TaNbCSn (P-3m1)

This crystal was modelled from VNbCSn (P-3m1; itself a constructed crystal) by replacing V by Ta.

How was it computed?
r2SCAN: meta-GGA DFT (our DFT code), gave the structure
PBEsol: plane-wave DFT (our DFT code), relaxed for itself

Computing times, on virtual CPUs of a shared AMD EPYC server
Method | k-points | One run
r2SCAN (our DFT code) | 14×14×3 | 62 s on 1 CPU
PBEsol (our DFT code) | 14×14×3 | 36 s on 1 CPU
OFR2 (VASP) | 14×14×3 | not given
r2SCAN+SOC (our DFT code) | 14×14×3 | 67 s on 2 CPUs
HSE06 (our DFT code) | 11×11×3 | 36 s on 6 CPUs
One run is the wall time to compute the 8-atom cell from scratch, at fixed geometry with those k-points, plus any analysis of its bands, orbitals and charges, which differs between methods.

The formation energy's elemental references include diamond-cubic C. The resistivity is only the part that phonons cause in a perfect, ordered crystal, by the Boltzmann equation with harmonic phonons and no thermal expansion. In tests, half of 74 compounds measured 1.1 to 2 times r2SCAN's value, or 1.2 to 2.1 times PBEsol's, in part from their defects. A quarter measured more, carbides often several times as much, and a few about a third less than was computed. Spin-orbit coupling is left out, and can matter with Ta: in tests with Ta, W, Re, Ir and Pt, leaving it out put the resistivity 4 to 36% low. The mean over directions is the inverse of the mean conductivity, and is near a polycrystal's value.

Where are the atoms?
The crystal is trigonal (P-3m1). Its primitive cell in POSCAR format:
TaNbCSn
1.0
3.2577 0 0
-1.6289 2.8213 0
0 0 13.7329
C Ta Nb Sn
2 2 2 2
Direct
0 0 0
0 0 0.5
0.3333 0.6667 0.4175
0.6667 0.3333 0.5825
0.3333 0.6667 0.0829
0.6667 0.3333 0.9171
0.3333 0.6667 0.7496
0.6667 0.3333 0.2504

What does the calculation predict?
Property | Method and value
Formation energy (eV/atom) | r2SCAN gives −0.461, PBEsol gives −0.492
Volume per atom (Å³) | r2SCAN gives 15.78, PBEsol gives 15.47
Resistivity from phonons at 300 K (mean over directions), in μΩ cm | r2SCAN gives 17.2, PBEsol gives 14.7
Bulk modulus (GPa) | PBEsol gives 184

It has no band gap in r2SCAN, and the states at the Fermi level are mainly Nb d and Ta d. It has none in HSE06 either. The machine-learned potential PET-MAD-S 1.6 disagrees on the bulk modulus, giving 133 GPa.

What is known of its stability?
At 0 K, r2SCAN finds no imaginary vibration in a supercell of 400 atoms.